Relaxed structures: Fm-3m K2O(110) on I-42d CuGaSe2(110)

3 cells of K2O(110) on 2 of CuGaSe2(110), with [1-1-2] along [1-10]; the film is strained by +2.0% and +0.7% in the plane and −0.8% along its normal. The learned potential PET-MAD placed the film on the substrate, for up to three pairs of terminations. DFT then relaxed up to 6 Å on each side of the interface, with the rest of the substrate held and the rest of the film rigid, and the same atoms of each slab alone.

The interface (24 Cu, 24 Ga, 54 K, 27 O and 48 Se atoms), relaxed in r2SCAN+rVV10:
177
Lattice="4.6083 6.4309 0 -8.9742 6.4309 0 0 0 56" pbc="T T F"
Se -3.401 2.473 6.815
Se -5.584 8.904 6.815
Se -7.938 5.701 7.157
Se -1.146 5.7 7.157
Ga -5.898 6.819 7.735
Ga 0.893 6.819 7.735
Cu -1.494 3.41 7.761
Cu -3.676 9.841 7.761
Cu -6.474 9.459 8.957
Cu 0.317 9.459 8.957
Se 0.098 2.423 9.17
Se -4.485 5.522 9.165
Se 2.306 5.522 9.165
Ga -2.25 6.434 9.154
Ga 4.541 6.435 9.154
Se -2.085 8.853 9.17
Ga -1.067 3.226 11.125
Se -7.863 5.647 11.145
Se -1.071 5.647 11.145
Cu -5.586 6.423 11.11
Cu 1.205 6.423 11.11
Se -5.537 8.832 11.101
Se 1.254 8.832 11.101
Ga -3.25 9.657 11.125
Cu 0 0 13.104
Se 0.021 2.399 13.119
Ga -4.487 3.215 13.104
Ga 2.304 3.215 13.104
Se -4.448 5.639 13.088
Se 2.343 5.639 13.088
Cu -2.183 6.431 13.104
Se -2.161 8.83 13.119
Se -3.356 2.424 15.097
Cu -1.091 3.215 15.082
Se -1.07 5.615 15.066
Ga -5.579 6.431 15.082
Ga 1.213 6.431 15.082
Se -5.539 8.855 15.097
Cu -3.274 9.646 15.082
Se -3.253 12.045 15.066
Se 0.039 2.424 17.044
Se -2.144 8.855 17.044
Ga 0 0 17.059
Cu -4.487 3.215 17.059
Cu 2.304 3.215 17.059
Se -4.466 5.615 17.075
Se 2.326 5.615 17.075
Ga -2.183 6.431 17.059
Ga -1.091 3.215 19.037
Cu -5.579 6.431 19.037
Cu 1.213 6.431 19.037
Se -5.557 8.83 19.022
Se 1.234 8.83 19.022
Ga -3.274 9.646 19.037
Se -7.843 5.639 19.053
Se -1.052 5.639 19.053
Cu 0 0 21.015
Se 0.021 2.399 21.03
Ga -4.487 3.215 21.015
Ga 2.304 3.215 21.015
Se -4.448 5.639 21
Se 2.343 5.639 21
Cu -2.183 6.431 21.015
Se -2.161 8.83 21.03
Se -3.356 2.424 23.008
Cu -1.091 3.215 22.993
Se -1.07 5.615 22.978
Ga -5.579 6.431 22.993
Ga 1.213 6.431 22.993
Se -5.539 8.855 23.008
Cu -3.274 9.646 22.993
Se -3.253 12.045 22.978
Ga -0.002 0.048 24.93
Se 0.017 2.462 24.945
Se -2.139 8.848 24.943
Cu 2.292 3.216 24.985
Se -4.443 5.566 24.966
Se 2.349 5.616 24.972
Ga -2.182 6.43 24.958
Cu 0.143 9.59 25.044
Ga -1.202 3.221 26.918
Se -7.781 5.62 26.873
Se -0.948 5.659 26.907
Se -5.584 8.785 26.94
Ga -3.328 9.624 26.904
Cu -5.442 6.402 26.967
Cu 1.405 6.433 27.007
Se 1.148 8.834 27.11
Cu 3.939 6.434 28.093
Cu -2.489 6.75 28.277
Se -0.069 2.245 28.788
Se 2.106 5.424 29.043
Se -4.432 5.724 29.019
Se -2.231 9.03 28.98
Ga -6.669 9.435 29.04
Ga -4.451 3.377 29.234
K -7.264 6.191 30.181
O -6.327 8.724 30.674
O 0.472 9.355 30.927
K -0.51 6.929 31.033
K -2.076 1.505 31.206
K -3.975 7.71 31.274
K 0.417 3.789 31.534
K -5.418 11.061 31.69
O 1.459 5.915 32.33
K -1.397 9.832 32.933
K -2.987 4.375 33.023
O -2.43 7.274 33.409
K -7.51 7.747 33.405
O -3.589 11.563 33.492
O -0.845 2.879 33.625
K -0.246 5.646 34.044
K 3.049 6.76 34.002
K -4.205 9.065 34.067
O -4.627 4.013 35.683
K -6.8 5.605 35.692
K -3.79 6.516 35.671
O -6.046 8.341 35.745
K -2.437 2.515 35.809
K 0.666 3.405 35.792
K -0.837 7.941 35.771
O 1.424 6.205 36.027
K -5.393 11.043 35.956
O -0.877 2.967 38.029
K -3.121 4.575 38.029
K -0.089 5.647 38.029
K 2.943 6.718 38.029
O -2.332 7.254 38.029
K -7.608 7.79 38.029
K -4.576 8.862 38.029
K -1.544 9.934 38.029
O -3.788 11.542 38.029
K -2.393 2.431 40.251
K 0.639 3.503 40.251
O -4.637 4.039 40.251
K -6.88 5.647 40.251
O 1.427 6.183 40.251
K -3.848 6.719 40.251
K -0.817 7.79 40.251
O -6.092 8.326 40.251
K -5.304 11.006 40.251
O -0.877 2.967 42.472
K -3.121 4.575 42.472
K -0.089 5.647 42.472
K 2.943 6.718 42.472
O -2.332 7.254 42.472
K -7.608 7.79 42.472
K -4.576 8.862 42.472
K -1.544 9.934 42.472
O -3.788 11.542 42.472
K -2.393 2.431 44.693
K 0.639 3.503 44.693
O -4.637 4.039 44.693
K -6.88 5.647 44.693
O 1.427 6.183 44.693
K -3.848 6.719 44.693
K -0.817 7.79 44.693
O -6.092 8.326 44.693
K -5.304 11.006 44.693
K -3.104 4.583 46.888
K -0.109 5.635 46.887
K 2.96 6.726 46.888
K -7.627 7.779 46.887
K -4.559 8.87 46.888
K -1.564 9.922 46.887
O -0.881 2.963 47.027
O -2.336 7.25 47.027
O -3.791 11.537 47.027
O -4.636 4.03 48.913
O 1.428 6.173 48.913
O -6.091 8.317 48.913
K -2.485 2.394 49.194
K 0.746 3.537 49.195
K -6.773 5.681 49.195
K -3.941 6.681 49.194
K -0.709 7.824 49.195
K -5.396 10.968 49.194

The strained slab of Fm-3m K2O(110) alone (54 K and 27 O atoms), relaxed in r2SCAN+rVV10:
81
Lattice="4.6083 6.4309 0 -8.9742 6.4309 0 0 0 32" pbc="T T F"
K -2.46 2.398 7.074
K 0.772 3.535 7.079
K -6.757 5.69 7.082
K -3.924 6.683 7.069
K -0.689 7.842 7.081
K -5.383 10.986 7.072
O -4.627 4.036 7.37
O 1.453 6.182 7.366
O -6.076 8.327 7.367
O -0.862 2.967 9.234
O -2.322 7.25 9.235
O -3.773 11.545 9.232
K -3.084 4.588 9.376
K -0.094 5.637 9.369
K 2.986 6.73 9.383
K -7.619 7.781 9.383
K -4.537 8.875 9.371
K -1.562 9.928 9.379
K -2.387 2.434 11.549
K -3.841 6.718 11.549
K -0.792 7.796 11.546
K -5.295 11.003 11.549
K 0.658 3.516 11.552
O -4.629 4.037 11.604
K -6.854 5.656 11.553
O 1.439 6.182 11.603
O -6.083 8.327 11.605
O -0.87 2.971 13.766
K -3.113 4.579 13.766
K -0.081 5.651 13.766
K 2.95 6.722 13.766
O -2.325 7.258 13.766
K -7.6 7.794 13.766
K -4.568 8.866 13.766
K -1.537 9.938 13.766
O -3.78 11.546 13.766
K -2.385 2.435 15.987
K 0.646 3.507 15.987
O -4.629 4.043 15.987
K -6.873 5.651 15.987
O 1.435 6.186 15.987
K -3.841 6.722 15.987
K -0.809 7.794 15.987
O -6.084 8.33 15.987
K -5.296 11.01 15.987
O -0.87 2.971 18.209
K -3.113 4.579 18.209
K -0.081 5.651 18.209
K 2.95 6.722 18.209
O -2.325 7.258 18.209
K -7.6 7.794 18.209
K -4.568 8.866 18.209
K -1.537 9.938 18.209
O -3.78 11.546 18.209
K -2.385 2.435 20.43
K 0.646 3.507 20.43
O -4.629 4.043 20.43
K -6.873 5.651 20.43
O 1.435 6.186 20.43
K -3.841 6.722 20.43
K -0.809 7.794 20.43
O -6.084 8.33 20.43
K -5.296 11.01 20.43
K -3.096 4.587 22.625
K -0.101 5.639 22.624
K 2.967 6.73 22.625
K -7.62 7.782 22.624
K -4.551 8.874 22.625
K -1.556 9.926 22.624
O -0.873 2.966 22.763
O -2.328 7.254 22.763
O -3.784 11.541 22.763
O -4.628 4.034 24.65
O 1.436 6.177 24.65
O -6.083 8.321 24.65
K -2.478 2.397 24.931
K 0.754 3.541 24.931
K -6.765 5.684 24.931
K -3.933 6.685 24.931
K -0.702 7.828 24.931
K -5.388 10.972 24.931
